Relaxed point defects in Ir3Y13O24 (R-3)

Each is one defect in a periodic cell, named by the atoms that it adds and removes. Nearby atoms may have rearranged, and its site needn't be the most stable one. Unless it was free, the lattice is the bulk crystal's, which may come from another functional.

Y in place of one O atom (Ir6O47Y27, charge -1), loosely relaxed in r2SCAN:
80
Lattice="-4.8793 -8.4511 0 -9.7585 0 0 0 -5.6341 -13.3298" pbc="T T T"
Y -4.047 -10.711 -13.246
O -6.119 -10.065 -13.179
Y -7.301 -8.119 -13.158
Ir -14.565 -13.983 -13.14
O -9.166 -12.954 -12.702
O -8.858 -9.838 -12.581
O -7.838 -6.024 -12.377
O -10.699 -7.125 -12.113
Y -1.98 -5.209 -11.699
Ir -9.904 -11.301 -11.522
O -6.859 -8.159 -10.968
O -3.517 -6.78 -11.035
O -7.152 -11.65 -10.92
O -4.054 -10.45 -10.95
O -11.057 -12.799 -10.699
O -10.412 -9.616 -10.475
Y -7.5 -6.112 -10.227
Y -4.814 -8.412 -10.085
Y -8.139 -9.692 -9.966
Y -11.135 -7.666 -9.9
Y -4.274 -4.956 -9.788
Y -5.424 -11.715 -9.686
Y -11.997 -10.941 -9.731
O -1.553 -5.416 -9.482
O -8.992 -7.418 -9.128
O -8.414 -4.29 -9.053
O -5.629 -6.555 -9.02
O -2.951 -8.807 -8.91
O -6.028 -9.855 -8.846
Ir -9.685 -5.687 -8.21
O -8.487 -9.93 -7.714
O -4.195 -4.557 -7.675
O -11.555 -10.907 -7.597
O -10.897 -7.077 -7.293
O -0.699 -3.948 -7.326
O -8.043 -5.928 -7.006
Y -5.77 -6.17 -6.836
Ir -9.722 -11.264 -6.671
Y -6.435 -10.323 -6.701
Y -12.202 -8.868 -6.726
Y -8.879 -8.005 -6.575
Y -2.43 -5.246 -6.489
Y -8.188 -3.735 -6.545
O -3.774 -7.053 -6.255
O -13.97 -10.13 -6.102
O -6.656 -8.175 -6.123
O -6.078 -4.244 -5.771
O -10.331 -9.527 -5.651
O -3.036 -3.137 -5.632
Ir -4.855 -8.416 -5.126
O -9.019 -7.43 -4.418
O -2.051 -5.336 -4.384
O -8.554 -4.086 -4.434
O -5.453 -6.666 -4.188
O -6.016 -9.774 -4.074
O -12.825 -8.667 -4.101
Y -6.374 -4.582 -3.646
Y -10.491 -9.08 -3.441
Y -9.838 -5.585 -3.408
Y -2.719 -3.072 -3.422
Y -7.151 -7.856 -3.289
Y -8.954 -2.218 -3.245
Y -3.372 -6.623 -3.147
O -6.742 -2.552 -2.959
O -8.346 -9.405 -2.587
O -4.271 -4.605 -2.649
O -10.619 -3.685 -2.458
O -11.023 -7.186 -2.364
O -7.783 -5.836 -2.386
Ir -5.097 -2.927 -1.799
O -8.979 -2.107 -1.116
O -13.56 -7.024 -1.009
O -5.771 -1.143 -0.865
O -6.75 -7.953 -0.681
O -3.291 -3.037 -0.612
Y -3.655 -0.928 -0.395
Y -11.396 -7.44 -0.197
Y -7.635 -5.797 -0.231
Y -10.674 -3.29 -0.246
O -11.605 -5.295 -0.048

Y in place of one O atom (Ir6O47Y27, charge -3), loosely relaxed in r2SCAN:
80
Lattice="-4.8793 -8.4511 0 -9.7585 0 0 0 -5.6341 -13.3298" pbc="T T T"
O -6.123 -10.153 -13.301
Ir -14.557 -14.027 -13.209
Y -4.061 -10.752 -13.169
Y -7.252 -8.16 -13.203
O -9.152 -13.022 -12.697
O -8.821 -9.859 -12.549
O -7.847 -6.08 -12.419
O -10.782 -7.139 -12.227
Ir -9.921 -11.365 -11.568
Y -1.901 -5.206 -11.633
O -6.641 -8.176 -11.117
O -3.497 -6.775 -11.045
O -7.087 -11.671 -10.903
O -4.11 -10.517 -10.897
O -11.08 -12.845 -10.741
O -10.576 -9.705 -10.625
Y -7.53 -6.2 -10.232
Y -8.125 -9.689 -10.066
Y -4.775 -8.424 -10.056
Y -11.064 -7.713 -9.905
O -8.924 -7.76 -9.818
Y -4.276 -4.987 -9.812
Y -12.037 -11.006 -9.714
Y -5.496 -11.723 -9.464
O -1.556 -5.452 -9.409
O -5.618 -6.562 -9.003
O -8.448 -4.305 -9.023
O -12.682 -8.861 -8.904
O -6.092 -9.743 -8.828
Ir -9.627 -5.784 -8.165
O -8.567 -9.824 -7.706
O -4.155 -4.519 -7.695
O -11.626 -10.953 -7.571
O -10.88 -7.213 -7.378
O -0.879 -3.557 -7.215
O -7.935 -5.949 -7.033
Y -5.718 -6.111 -6.825
Ir -9.755 -11.232 -6.669
Y -12.203 -8.892 -6.729
Y -6.534 -10.159 -6.645
Y -2.299 -5.176 -6.587
Y -8.335 -3.769 -6.574
Y -8.918 -7.927 -6.529
O -3.737 -7.03 -6.22
O -13.984 -10.066 -6.032
O -6.661 -8.027 -5.944
O -6.081 -4.218 -5.748
O -10.351 -9.536 -5.599
O -3.115 -3.047 -5.583
Ir -4.829 -8.36 -5.05
O -9.075 -7.41 -4.392
O -2.013 -5.308 -4.443
O -8.561 -4.079 -4.426
O -5.415 -6.619 -4.089
O -6.007 -9.737 -4.022
O -12.792 -8.647 -4.039
Y -6.367 -4.563 -3.642
Y -10.493 -9.057 -3.397
Y -9.852 -5.555 -3.4
Y -2.717 -3.028 -3.426
Y -7.165 -7.832 -3.334
Y -8.947 -2.209 -3.259
Y -3.336 -6.565 -3.151
O -6.728 -2.539 -2.941
O -4.242 -4.567 -2.669
O -8.323 -9.378 -2.556
O -7.8 -5.828 -2.396
O -10.643 -3.684 -2.443
O -11.009 -7.146 -2.33
Ir -5.069 -2.914 -1.787
O -8.962 -2.174 -1.131
O -13.543 -7.022 -1.015
O -5.736 -1.126 -0.874
O -6.747 -7.933 -0.67
O -3.312 -3.065 -0.555
Y -3.609 -0.943 -0.331
Y -11.397 -7.474 -0.165
Y -7.67 -5.855 -0.243
Y -10.662 -3.33 -0.212
O -11.625 -5.319 -0.034

Y in place of one O atom (Ir6O47Y27, charge +2, atomic moments summing to 0.9 μB), loosely relaxed in r2SCAN:
80
Lattice="-4.8793 -8.4511 0 -9.7585 0 0 0 -5.6341 -13.3298" pbc="T T T"
Y -7.349 -8.026 -13.146
Y -4.112 -10.733 -13.034
O -11.646 -10.98 -12.892
O -8.974 -12.913 -12.739
O -8.686 -9.854 -12.652
O -7.881 -5.936 -12.382
O -1.146 -7.137 -12.281
O -5.994 -11.68 -11.964
Y -1.973 -5.156 -11.805
Ir -9.575 -11.328 -11.488
O -6.821 -8.112 -11.005
O -3.555 -6.774 -11.039
O -3.998 -10.313 -10.852
O -10.872 -12.76 -10.683
O -10.335 -9.61 -10.556
Y -7.439 -6.032 -10.227
Y -4.823 -8.379 -10.009
Y -11.178 -7.632 -9.992
Y -5.428 -11.654 -9.802
Y -11.926 -10.92 -9.756
Y -8.218 -9.402 -9.786
O -1.637 -5.288 -9.615
Y -4.222 -5.045 -9.64
O -9.028 -7.344 -9.274
O -8.465 -4.227 -9.176
O -6.147 -9.872 -8.908
O -2.901 -8.757 -8.926
O -5.66 -6.565 -8.949
Ir -9.738 -5.635 -8.304
O -11.596 -10.919 -7.605
O -8.576 -9.85 -7.641
O -4.236 -4.58 -7.573
O -10.916 -7.018 -7.322
O -0.726 -3.954 -7.346
O -8.141 -5.91 -7.057
Y -12.259 -8.845 -6.762
Y -5.822 -6.185 -6.766
Y -6.484 -10.328 -6.729
Ir -4.9 -2.809 -6.634
Y -8.941 -7.969 -6.468
Y -8.236 -3.709 -6.523
Y -2.452 -5.254 -6.437
O -14.02 -10.1 -6.114
O -6.697 -8.193 -6.086
O -3.83 -7.059 -6.142
O -6.128 -4.255 -5.729
O -10.448 -9.515 -5.648
O -3.056 -3.145 -5.647
Ir -4.918 -8.446 -5.047
O -8.565 -4.07 -4.387
O -9.08 -7.555 -4.314
O -2.074 -5.348 -4.33
O -6.055 -9.863 -4.012
O -12.897 -8.692 -3.992
O -5.578 -6.758 -4.027
Y -6.426 -4.632 -3.612
Y -10.654 -9.035 -3.478
Y -2.607 -3.21 -3.499
Y -9.831 -5.639 -3.393
Y -7.228 -8.047 -3.163
Y -8.975 -2.24 -3.185
Y -3.447 -6.621 -3.091
O -6.68 -2.564 -2.809
O -4.299 -4.488 -2.722
O -3.748 -1.354 -2.579
O -7.821 -5.946 -2.439
O -11.095 -7.163 -2.292
O -10.566 -3.794 -2.346
Ir -4.961 -2.827 -1.698
O -9.088 -2.01 -1.034
O -6.769 -8.091 -0.869
O -3.819 -6.966 -0.903
O -5.685 -1.136 -0.688
O -6.046 -4.151 -0.65
O -3.254 -3.138 -0.532
Y -7.485 -5.758 -0.353
Y -10.685 -3.425 -0.165
Y -3.58 -1.035 -0.168
Y -11.324 -7.409 -0.121
Ir -9.691 -0.071 -0.068

Y in place of one O atom (Ir6O47Y27, charge -2, atomic moments summing to 1 μB), loosely relaxed in r2SCAN:
80
Lattice="-4.8793 -8.4511 0 -9.7585 0 0 0 -5.6341 -13.3298" pbc="T T T"
Y -4.046 -10.699 -13.224
Y -7.285 -8.126 -13.171
Ir -9.633 -5.539 -13.096
O -9.181 -12.961 -12.749
O -8.839 -9.872 -12.59
O -7.794 -6.053 -12.35
O -10.603 -7.12 -12.028
Y -1.961 -5.221 -11.634
Ir -9.887 -11.345 -11.529
O -3.534 -6.772 -11.072
O -7.067 -11.62 -10.995
O -6.783 -8.181 -11.024
O -4.083 -10.453 -10.948
O -11.045 -12.834 -10.678
O -10.428 -9.663 -10.507
Y -7.516 -6.165 -10.182
Y -4.787 -8.411 -10.092
Y -8.128 -9.683 -9.989
Y -12.013 -10.965 -9.753
Y -11.042 -7.682 -9.845
Y -4.265 -4.999 -9.755
Y -5.469 -11.695 -9.602
O -1.679 -5.397 -9.384
O -8.871 -7.704 -9.215
O -8.446 -4.252 -9.055
O -5.618 -6.579 -8.998
O -2.921 -8.829 -8.931
O -6.033 -9.792 -8.813
Ir -9.692 -5.689 -8.238
O -8.486 -9.999 -7.702
O -11.583 -10.942 -7.604
O -4.206 -4.579 -7.637
O -10.899 -7.136 -7.365
O -0.792 -3.764 -7.245
O -7.992 -5.944 -7.101
Y -12.204 -8.888 -6.754
Y -5.754 -6.155 -6.818
Y -8.904 -8.011 -6.701
Ir -4.869 -2.832 -6.654
Y -6.464 -10.288 -6.643
Y -8.246 -3.755 -6.559
Y -2.388 -5.222 -6.517
O -3.755 -7.063 -6.251
O -13.959 -10.108 -6.073
O -6.698 -8.117 -6
O -10.335 -9.532 -5.667
O -6.123 -4.248 -5.747
O -3.089 -3.121 -5.582
Ir -4.835 -8.401 -5.102
O -9.14 -7.376 -4.536
O -2.061 -5.318 -4.386
O -8.567 -4.084 -4.422
O -5.416 -6.636 -4.175
O -6.012 -9.79 -4.087
O -12.814 -8.656 -4.082
Y -7.231 -7.834 -3.574
Y -6.372 -4.575 -3.625
Y -10.513 -9.061 -3.456
Y -9.862 -5.571 -3.402
Y -2.721 -3.055 -3.398
Y -8.963 -2.22 -3.237
Y -3.369 -6.599 -3.124
O -6.746 -2.547 -2.944
O -8.34 -9.306 -2.617
O -4.263 -4.592 -2.615
O -7.782 -5.902 -2.437
O -10.625 -3.679 -2.427
O -11.028 -7.169 -2.348
Ir -5.081 -2.892 -1.8
O -8.981 -2.113 -1.105
O -13.562 -7.014 -0.991
O -5.777 -1.118 -0.886
O -6.705 -7.957 -0.555
O -3.279 -2.989 -0.599
Y -3.65 -0.863 -0.434
Y -7.622 -5.842 -0.263
Y -11.407 -7.439 -0.168
Y -10.664 -3.279 -0.196
O -11.618 -5.277 -0.024
O -6.121 -4.437 -0.001

Ir in place of one O atom (Ir7O47Y26, charge +1), loosely relaxed in r2SCAN:
80
Lattice="-4.8793 -8.4511 0 -9.7585 0 0 0 -5.6341 -13.3298" pbc="T T T"
Ir -0.1 -5.621 -13.283
Y -7.328 -8.097 -13.184
Y -3.303 -6.539 -13.215
Y -3.997 -10.735 -13.055
O -9.156 -12.879 -12.967
O -8.667 -9.944 -12.911
O -11.476 -11.045 -12.774
O -1.193 -7.244 -12.476
O -8 -5.981 -12.354
Ir -9.692 -11.303 -11.753
Ir -6.2 -13.094 -11.535
O -6.888 -8.155 -11.014
O -3.593 -6.873 -11.042
O -4.139 -10.388 -10.89
O -10.857 -12.715 -10.732
O -7.8 -11.608 -10.726
O -10.312 -9.609 -10.661
Y -11.207 -7.465 -10.267
Y -7.473 -6.014 -10.218
Y -4.86 -8.375 -10.022
Y -11.954 -10.872 -9.816
Y -8.221 -9.452 -9.777
Y -4.056 -5.021 -9.843
Y -5.493 -11.644 -9.578
O -1.736 -5.322 -9.409
O -9.078 -7.331 -9.283
O -12.582 -8.734 -9.056
O -8.449 -4.207 -9.11
O -5.638 -6.529 -9.032
O -6.127 -9.753 -8.784
Ir -9.74 -5.639 -8.261
O -11.572 -10.911 -7.673
O -4.222 -4.564 -7.687
O -8.564 -9.85 -7.63
O -0.694 -3.939 -7.264
O -10.884 -6.984 -7.207
O -8.093 -5.914 -7.077
Y -12.221 -8.82 -6.881
Y -5.787 -6.159 -6.874
Ir -9.771 -11.27 -6.675
Y -6.469 -10.293 -6.647
Y -8.937 -7.955 -6.495
Y -2.472 -5.237 -6.479
Y -8.184 -3.705 -6.538
O -13.965 -10.078 -6.159
O -3.825 -7.061 -6.192
O -6.693 -8.145 -6.048
O -10.457 -9.533 -5.686
O -6.09 -4.273 -5.733
O -3.079 -3.153 -5.65
Ir -4.884 -8.439 -5.074
O -8.515 -4.073 -4.384
O -9.112 -7.563 -4.343
O -2.062 -5.359 -4.339
O -6.031 -9.904 -4.096
O -12.877 -8.707 -4.009
O -5.532 -6.773 -4.014
Y -6.387 -4.64 -3.589
Y -10.632 -9.084 -3.519
Y -2.614 -3.225 -3.512
Y -9.799 -5.657 -3.398
Y -7.227 -8.086 -3.27
Y -8.944 -2.224 -3.2
Y -3.429 -6.638 -3.103
O -4.254 -4.519 -2.67
O -6.67 -2.586 -2.687
O -3.793 -1.428 -2.654
O -7.78 -5.97 -2.444
O -10.521 -3.769 -2.409
O -11.099 -7.213 -2.308
Ir -4.9 -2.859 -1.589
O -6.661 -8.201 -1.142
O -9.069 -1.799 -1.058
O -3.824 -7.001 -0.89
O -5.952 -4.265 -0.471
O -3.176 -3.133 -0.479
O -5.542 -1.217 -0.481
Y -7.371 -6.024 -0.334
Y -10.62 -3.418 -0.278
Y -11.341 -7.591 -0.166

Ir in place of one O atom (Ir7O47Y26, charge -1), loosely relaxed in r2SCAN:
80
Lattice="-4.8793 -8.4511 0 -9.7585 0 0 0 -5.6341 -13.3298" pbc="T T T"
Y -7.324 -8.077 -13.152
Y -3.276 -6.495 -13.19
Y -4.144 -10.815 -13.009
O -9.23 -12.851 -12.945
O -11.526 -11.033 -12.776
O -8.72 -9.888 -12.821
O -1.176 -7.242 -12.446
O -7.941 -6.004 -12.334
Ir -6.261 -12.717 -11.847
Ir -9.761 -11.273 -11.702
O -6.865 -8.152 -10.979
O -3.577 -6.859 -11.026
O -4.126 -10.382 -10.844
O -10.881 -12.706 -10.669
O -7.949 -11.546 -10.587
O -10.341 -9.582 -10.592
Y -11.201 -7.365 -10.259
Y -7.448 -6.01 -10.195
Y -4.836 -8.406 -9.99
Y -11.984 -10.85 -9.808
Y -8.222 -9.447 -9.769
Y -4.007 -5.014 -9.832
Y -5.584 -11.776 -9.653
O -9.076 -7.323 -9.234
O -8.498 -4.241 -9.101
O -12.553 -8.685 -9.022
O -5.619 -6.552 -9.017
O -1.863 -5.445 -9.029
O -6.111 -9.825 -8.805
Ir -9.74 -5.669 -8.16
O -11.569 -10.908 -7.666
O -4.276 -4.554 -7.681
O -8.543 -9.866 -7.622
O -0.663 -3.958 -7.179
O -10.811 -7.018 -7.05
O -8.009 -5.926 -7.094
Y -12.18 -8.822 -6.857
Y -5.768 -6.164 -6.871
Y -6.428 -10.327 -6.677
Ir -4.885 -2.82 -6.67
Y -2.478 -5.251 -6.562
Y -8.169 -3.713 -6.562
Y -8.877 -7.982 -6.485
O -13.935 -10.082 -6.169
O -3.809 -7.082 -6.222
O -6.644 -8.175 -6.088
O -10.416 -9.539 -5.67
O -6.082 -4.269 -5.735
O -3.065 -3.164 -5.685
Ir -4.86 -8.451 -5.088
O -9.071 -7.575 -4.353
O -2.071 -5.373 -4.385
O -8.52 -4.079 -4.421
O -6.012 -9.917 -4.117
O -12.85 -8.706 -4.024
O -5.514 -6.775 -4.048
Y -6.374 -4.641 -3.608
Y -10.598 -9.08 -3.514
Y -9.81 -5.663 -3.472
Y -2.617 -3.243 -3.55
Y -7.196 -8.099 -3.248
Y -8.923 -2.243 -3.224
Y -3.414 -6.638 -3.104
O -6.639 -2.578 -2.796
O -4.254 -4.517 -2.71
O -3.751 -1.432 -2.695
O -7.785 -5.965 -2.528
O -10.554 -3.808 -2.431
O -11.066 -7.204 -2.339
Ir -4.898 -2.84 -1.633
O -6.695 -8.202 -1.152
O -9.011 -1.977 -1.118
O -13.511 -6.971 -0.931
O -5.995 -4.208 -0.55
O -5.541 -1.2 -0.533
Y -7.505 -5.936 -0.39
O -3.241 -3.115 -0.435
Y -10.663 -3.412 -0.282
Y -11.376 -7.561 -0.183
Ir -9.784 -0.054 -0.002

Ir in place of one O atom (Ir7O47Y26, charge -3), loosely relaxed in r2SCAN:
80
Lattice="-4.8793 -8.4511 0 -9.7585 0 0 0 -5.6341 -13.3298" pbc="T T T"
Y -7.235 -8.095 -13.209
Y -3.145 -6.513 -13.09
Y -4.028 -10.702 -12.953
O -9.115 -12.867 -12.901
O -11.5 -11.064 -12.709
O -8.61 -9.988 -12.744
O -7.76 -5.976 -12.628
O -1.345 -7.446 -12.239
Ir -5.558 -13.339 -12.126
Ir -9.759 -11.297 -11.635
O -6.947 -8.076 -11.015
O -3.699 -6.817 -10.942
O -4.212 -10.292 -10.831
O -10.978 -12.655 -10.597
O -10.393 -9.667 -10.479
O -8.062 -11.494 -10.43
Y -7.623 -5.921 -10.358
Y -11.287 -7.306 -10.145
Y -5.777 -11.939 -9.996
Y -4.945 -8.376 -9.92
Y -8.278 -9.391 -9.758
Y -4.136 -4.992 -9.778
Y -12.117 -10.827 -9.727
O -9.11 -7.267 -9.208
O -8.62 -4.174 -9.061
O -5.816 -6.501 -9.001
O -6.202 -9.898 -8.887
O -2.904 -8.674 -8.947
O -1.966 -5.37 -8.935
Ir -9.806 -5.618 -8.114
O -11.621 -10.89 -7.601
O -8.604 -9.843 -7.612
O -4.369 -4.563 -7.634
O -10.861 -7.024 -7.046
O -8.096 -5.87 -7.009
O -0.702 -3.983 -7.045
Y -6.484 -10.36 -6.773
Y -12.206 -8.81 -6.782
Y -5.86 -6.123 -6.845
Ir -4.925 -2.811 -6.642
Y -8.908 -7.951 -6.486
Y -2.53 -5.245 -6.544
Y -8.241 -3.67 -6.496
O -14.025 -10.05 -6.275
O -3.884 -7.061 -6.275
O -6.686 -8.193 -6.125
O -10.388 -9.521 -5.658
O -6.138 -4.231 -5.679
O -3.097 -3.165 -5.684
Ir -4.892 -8.451 -5.15
O -9.033 -7.537 -4.356
O -11.783 -5.38 -4.388
O -12.776 -8.726 -4.28
O -8.517 -3.987 -4.331
O -6 -9.939 -4.158
O -5.551 -6.743 -4.129
Y -10.587 -9.09 -3.526
Y -6.407 -4.625 -3.531
Y -2.57 -3.263 -3.548
Y -9.76 -5.63 -3.422
Y -7.157 -8.104 -3.262
Y -3.424 -6.699 -3.155
Y -8.959 -2.121 -3.08
O -4.278 -4.48 -2.858
O -3.752 -1.447 -2.758
O -6.686 -2.545 -2.663
O -10.993 -7.215 -2.429
O -7.75 -5.99 -2.362
O -10.543 -3.818 -2.376
Ir -4.85 -2.844 -1.652
O -6.467 -8.336 -1.264
O -3.562 -6.582 -1.013
Ir -14.041 -8.541 -0.86
O -9.143 -2.142 -0.917
O -5.925 -4.24 -0.525
O -3.156 -3.098 -0.535
O -5.376 -1.237 -0.48
Y -11.239 -7.493 -0.303
Y -7.277 -6.074 -0.162
Y -10.654 -3.483 -0.153

Ir in place of one O atom (Ir7O47Y26, charge -2, atomic moments summing to 1 μB), loosely relaxed in r2SCAN:
80
Lattice="-4.8793 -8.4511 0 -9.7585 0 0 0 -5.6341 -13.3298" pbc="T T T"
Y -7.342 -8.081 -13.159
Y -3.295 -6.494 -13.184
O -11.73 -11.026 -12.981
Y -4.183 -10.828 -13.032
O -9.248 -12.865 -12.943
O -8.706 -9.879 -12.782
O -1.208 -7.278 -12.458
O -7.968 -6.022 -12.345
Ir -6.212 -12.709 -11.814
Ir -9.782 -11.267 -11.693
O -6.848 -8.162 -10.983
O -3.567 -6.822 -11.017
O -4.104 -10.366 -10.84
O -10.926 -12.733 -10.727
O -10.341 -9.546 -10.599
O -7.634 -11.565 -10.375
Y -11.182 -7.356 -10.266
Y -7.443 -6.017 -10.204
Y -4.815 -8.377 -9.99
Y -3.97 -4.936 -9.877
Y -11.955 -10.847 -9.826
Y -8.193 -9.501 -9.796
Y -5.529 -11.735 -9.597
O -9.065 -7.324 -9.214
O -8.45 -4.263 -9.062
O -12.539 -8.67 -9.017
O -5.614 -6.533 -9.02
O -1.842 -5.474 -9.005
O -6.038 -9.765 -8.747
Ir -9.722 -5.674 -8.135
O -11.557 -10.901 -7.673
O -4.271 -4.546 -7.695
O -8.525 -9.873 -7.628
O -0.649 -3.947 -7.168
O -7.995 -5.931 -7.056
O -10.803 -7.02 -7.026
Y -12.176 -8.818 -6.863
Y -5.759 -6.159 -6.885
Ir -9.755 -11.27 -6.675
Y -6.412 -10.318 -6.661
Y -2.471 -5.248 -6.581
Y -8.15 -3.716 -6.563
Y -8.87 -7.989 -6.495
O -3.808 -7.08 -6.221
O -13.915 -10.087 -6.141
O -6.644 -8.169 -6.077
O -10.413 -9.538 -5.672
O -6.07 -4.268 -5.726
O -3.059 -3.165 -5.688
Ir -4.86 -8.447 -5.083
O -9.075 -7.574 -4.356
O -2.074 -5.372 -4.396
O -8.527 -4.096 -4.423
O -6.019 -9.911 -4.115
O -12.857 -8.701 -4.017
O -5.525 -6.778 -4.044
Y -6.391 -4.654 -3.59
Y -2.627 -3.247 -3.55
Y -10.609 -9.074 -3.511
Y -9.823 -5.668 -3.467
Y -7.208 -8.096 -3.241
Y -8.931 -2.252 -3.231
Y -3.423 -6.637 -3.102
O -6.654 -2.577 -2.846
O -4.261 -4.519 -2.723
O -3.759 -1.427 -2.713
O -7.807 -5.971 -2.506
O -10.573 -3.814 -2.439
O -11.08 -7.202 -2.343
Ir -4.922 -2.832 -1.663
O -6.726 -8.199 -1.148
O -9.016 -2.024 -1.137
O -3.829 -7.022 -0.972
O -6.036 -4.205 -0.605
O -5.565 -1.199 -0.56
O -3.297 -3.075 -0.44
Y -7.519 -5.957 -0.347
Y -10.692 -3.464 -0.269
Y -11.411 -7.53 -0.168
Ir -0.063 -0.084 -0.018

Ir in place of one O atom (Ir7O47Y26, charge -4, atomic moments summing to 0.9 μB), loosely relaxed in r2SCAN:
80
Lattice="-4.8793 -8.4511 0 -9.7585 0 0 0 -5.6341 -13.3298" pbc="T T T"
Y -7.26 -8.006 -13.078
Y -4.098 -10.737 -13.008
Y -3.319 -6.593 -13.02
O -9.22 -12.867 -12.651
O -8.718 -9.94 -12.727
O -11.526 -11.007 -12.627
Ir -5.484 -13.271 -12.371
O -1.374 -7.428 -12.268
O -7.402 -5.98 -12.205
Ir -9.799 -11.243 -11.533
O -4.227 -10.288 -10.871
O -6.913 -8.212 -10.896
O -3.679 -6.86 -10.852
O -8.019 -11.52 -10.454
O -10.924 -12.574 -10.37
O -10.417 -9.568 -10.423
Y -11.268 -7.402 -10.152
Y -5.742 -11.935 -10.106
Y -7.51 -5.929 -10.141
Y -4.943 -8.428 -9.851
Y -4.105 -5.003 -9.763
Y -12.134 -10.805 -9.739
Y -8.277 -9.445 -9.728
O -9.113 -7.289 -9.199
O -1.892 -5.372 -9.057
O -8.648 -4.13 -9.059
O -6.16 -10.02 -8.875
O -2.905 -8.695 -8.915
O -5.72 -6.54 -8.93
Ir -9.792 -5.622 -8.144
O -11.597 -10.88 -7.612
O -8.565 -9.849 -7.59
O -4.318 -4.57 -7.622
O -10.839 -7.038 -7.084
O -8.051 -5.877 -7.077
O -0.695 -4.013 -7.042
Y -6.466 -10.398 -6.76
Y -12.179 -8.827 -6.762
Y -5.816 -6.126 -6.787
Ir -9.782 -11.262 -6.653
Y -2.492 -5.269 -6.552
Y -8.229 -3.678 -6.553
Y -8.87 -7.948 -6.491
O -14.003 -10.073 -6.274
O -3.84 -7.065 -6.263
O -6.641 -8.209 -6.225
O -10.357 -9.511 -5.669
O -6.135 -4.211 -5.716
O -3.088 -3.203 -5.7
Ir -4.891 -8.457 -5.179
O -8.959 -7.529 -4.365
O -11.761 -5.4 -4.417
O -8.54 -4 -4.41
O -12.77 -8.734 -4.305
O -6.029 -9.929 -4.198
O -5.583 -6.741 -4.203
Y -6.407 -4.599 -3.577
Y -2.582 -3.29 -3.571
Y -10.57 -9.072 -3.523
Y -9.743 -5.638 -3.436
Y -7.147 -8.103 -3.157
Y -3.437 -6.708 -3.206
Y -8.963 -2.148 -3.182
O -4.287 -4.515 -2.876
O -3.777 -1.535 -2.905
O -6.68 -2.532 -2.783
O -10.937 -7.208 -2.423
O -7.747 -5.858 -2.409
O -10.53 -3.798 -2.407
Ir -4.889 -2.86 -1.705
Ir -13.902 -8.519 -1.065
O -7.331 -8.128 -1.109
O -13.217 -6.567 -1.078
O -9.064 -2.081 -1.007
O -3.187 -3.112 -0.588
O -5.442 -1.251 -0.559
O -5.982 -4.163 -0.478
Y -11.297 -7.489 -0.25
Y -7.431 -6.091 -0.191
Y -10.67 -3.444 -0.201
